Relaxed structures: Immm Ti3B4(001) on Fm-3m Rh(110)

6 cells of Ti3B4(001) on 6 of Rh(110), with [010] along [1-1-1]; the film is strained by +2.1% and +1.0% in the plane and −0.3% along its normal. The learned potential PET-MAD placed the film on the substrate, for up to three pairs of terminations. DFT then relaxed up to 6 Å on each side of the interface, with the rest of the substrate held and the rest of the film rigid, and the same atoms of each slab alone.

The interface (48 B, 54 Rh and 36 Ti atoms), relaxed in r2SCAN+rVV10:
138
Lattice="5.3662 3.7945 0 -5.3662 7.589 0 0 0 38.4" pbc="T T F"
Rh -2.678 3.792 7.138
Rh 0.005 3.792 7.138
Rh 2.688 3.792 7.138
Rh -5.361 7.587 7.138
Rh -2.678 7.587 7.138
Rh 0.005 7.586 7.138
Rh -1.34 1.897 8.341
Rh 1.343 1.897 8.341
Rh -4.023 5.692 8.341
Rh -1.34 5.692 8.341
Rh 1.343 5.692 8.341
Rh -1.34 9.486 8.341
Rh 0.002 0.001 9.7
Rh -2.681 3.796 9.7
Rh 0.002 3.796 9.7
Rh 2.685 3.796 9.7
Rh -2.681 7.59 9.7
Rh 0.002 7.59 9.7
Rh -1.341 1.897 11.071
Rh 1.342 1.897 11.071
Rh -4.024 5.692 11.071
Rh -1.341 5.692 11.071
Rh 1.342 5.692 11.071
Rh -1.341 9.486 11.071
Rh 0 0 12.366
Rh -2.683 3.795 12.366
Rh 0 3.794 12.366
Rh 2.683 3.795 12.366
Rh -2.683 7.589 12.366
Rh 0 7.589 12.366
Rh -1.328 1.9 13.712
Rh 1.342 1.899 13.701
Rh -1.341 5.693 13.66
Rh 1.346 5.706 13.71
Rh -1.354 9.487 13.712
Rh 1.337 9.473 13.71
Rh 0.046 3.734 15.046
Rh -2.727 7.652 15.043
Rh 2.715 3.842 15.075
Rh -0.031 11.339 15.076
Rh 2.665 7.52 15.175
Rh 0.02 7.663 15.177
Rh -1.34 5.694 16.162
Rh -1.183 1.955 16.349
Rh 1.208 5.596 16.322
Rh -3.883 5.793 16.321
Rh -1.503 9.435 16.347
Rh 1.027 0.752 17.242
Rh 1.665 3.057 17.251
Rh 2.481 6.728 18.043
Rh 0.206 8.482 18.049
Rh 4.034 3.798 18.063
Rh -0.487 4.327 18.062
Rh -2.186 7.078 18.061
Ti -0.806 2.198 19.401
Ti 1.806 4.182 19.435
Ti -4.478 7.227 19.436
Ti -1.87 9.208 19.405
Ti -2.706 4.838 19.467
Ti 0.032 6.571 19.467
B 2.272 6.361 20.247
B 0.421 8.843 20.249
B 1.346 1.91 20.313
B 4.03 3.807 20.254
B -0.446 4.423 20.267
B -2.228 6.986 20.267
B 0.461 3.173 21.139
B 3.163 5.09 21.129
B -1.336 5.704 21.149
B 1.347 7.602 21.146
B -3.135 8.236 21.14
B -0.47 10.114 21.13
Ti 0.011 0.959 22.017
Ti 2.682 2.861 22.017
Ti -1.779 3.493 22.02
Ti 0.909 5.387 22.015
Ti -3.582 6.022 22.015
Ti -0.894 7.917 22.02
B 0.452 3.176 22.901
B 3.14 5.077 22.887
B -1.337 5.705 22.895
B 1.347 7.602 22.896
B -3.126 8.233 22.902
B -0.447 10.127 22.888
B 1.347 1.91 23.82
B 4.03 3.808 23.812
B -0.442 4.44 23.82
B 2.242 6.337 23.815
B -2.231 6.969 23.82
B 0.451 8.867 23.816
Ti -0.889 2.226 24.543
Ti 1.794 4.124 24.543
Ti -2.678 4.756 24.543
Ti 0.005 6.653 24.543
Ti -4.467 7.286 24.543
Ti -1.784 9.183 24.543
Ti 1.346 1.909 26.313
Ti 4.029 3.807 26.313
Ti -0.442 4.439 26.313
Ti 2.241 6.336 26.313
Ti -2.231 6.969 26.313
Ti 0.452 8.866 26.313
B -0.888 2.227 27.023
B 1.795 4.124 27.023
B -2.677 4.756 27.023
B 0.006 6.654 27.023
B -4.466 7.286 27.023
B -1.782 9.183 27.023
B 0.006 0.962 27.934
B 2.689 2.859 27.934
B -1.783 3.492 27.934
B 0.9 5.389 27.934
B -3.572 6.021 27.934
B -0.889 7.919 27.934
Ti 0.452 3.176 28.831
Ti 3.135 5.073 28.831
Ti -1.336 5.705 28.831
Ti 1.347 7.603 28.831
Ti -3.125 8.235 28.831
Ti -0.442 10.132 28.831
B 0.005 0.963 29.695
B 2.688 2.86 29.695
B -1.784 3.493 29.695
B 0.9 5.39 29.695
B -3.572 6.022 29.695
B -0.889 7.92 29.695
B -0.888 2.228 30.625
B 1.795 4.125 30.625
B -2.677 4.758 30.625
B 0.006 6.655 30.625
B -4.466 7.287 30.625
B -1.783 9.185 30.625
Ti 1.347 1.912 31.272
Ti 4.03 3.809 31.272
Ti -0.442 4.442 31.272
Ti 2.241 6.339 31.272
Ti -2.23 6.971 31.272
Ti 0.453 8.869 31.272

The strained slab of Immm Ti3B4(001) alone (48 B and 36 Ti atoms), relaxed in r2SCAN+rVV10:
84
Lattice="5.3662 3.7945 0 -5.3662 7.589 0 0 0 25.6" pbc="T T F"
Ti -0.888 2.234 6.949
Ti 1.796 4.131 6.949
Ti -2.676 4.764 6.949
Ti 0.007 6.661 6.949
Ti -4.465 7.293 6.949
Ti -1.782 9.191 6.949
B 1.348 1.918 7.621
B 4.031 3.815 7.621
B -0.44 4.447 7.621
B 2.243 6.345 7.621
B -2.229 6.977 7.621
B 0.454 8.874 7.621
B 0.454 3.183 8.522
B 3.137 5.08 8.522
B -1.335 5.712 8.522
B 1.348 7.61 8.522
B -3.123 8.242 8.522
B -0.44 10.139 8.522
Ti 0.007 0.969 9.399
Ti 2.69 2.866 9.399
Ti -1.782 3.499 9.399
Ti 0.901 5.396 9.399
Ti -3.571 6.029 9.399
Ti -0.888 7.926 9.399
B 0.454 3.183 10.292
B 3.137 5.08 10.292
B -1.335 5.712 10.292
B 1.348 7.609 10.292
B -3.124 8.242 10.293
B -0.441 10.139 10.293
B 1.348 1.918 11.212
B 4.032 3.815 11.212
B -0.44 4.447 11.212
B 2.243 6.345 11.212
B -2.229 6.977 11.212
B 0.454 8.874 11.212
Ti -0.888 2.234 11.916
Ti 1.795 4.131 11.916
Ti -2.676 4.764 11.916
Ti 0.007 6.661 11.916
Ti -4.465 7.293 11.916
Ti -1.782 9.191 11.916
Ti 1.348 1.917 13.686
Ti 4.031 3.814 13.686
Ti -0.441 4.447 13.686
Ti 2.242 6.344 13.686
Ti -2.229 6.976 13.686
Ti 0.454 8.874 13.686
B -0.886 2.234 14.395
B 1.797 4.131 14.395
B -2.675 4.764 14.395
B 0.008 6.661 14.395
B -4.464 7.294 14.395
B -1.781 9.191 14.395
B 0.007 0.97 15.306
B 2.69 2.867 15.306
B -1.782 3.499 15.306
B 0.902 5.397 15.306
B -3.57 6.029 15.306
B -0.887 7.926 15.306
Ti 0.454 3.183 16.203
Ti 3.137 5.08 16.203
Ti -1.335 5.713 16.203
Ti 1.348 7.61 16.203
Ti -3.123 8.243 16.203
Ti -0.44 10.14 16.203
B 0.007 0.971 17.068
B 2.69 2.868 17.068
B -1.782 3.5 17.068
B 0.901 5.398 17.068
B -3.571 6.03 17.068
B -0.888 7.927 17.068
B -0.887 2.236 17.998
B 1.796 4.133 17.998
B -2.675 4.765 17.998
B 0.008 6.663 17.998
B -4.464 7.295 17.998
B -1.781 9.192 17.998
Ti 1.349 1.92 18.645
Ti 4.032 3.817 18.645
Ti -0.44 4.45 18.645
Ti 2.243 6.347 18.645
Ti -2.229 6.979 18.645
Ti 0.454 8.877 18.645
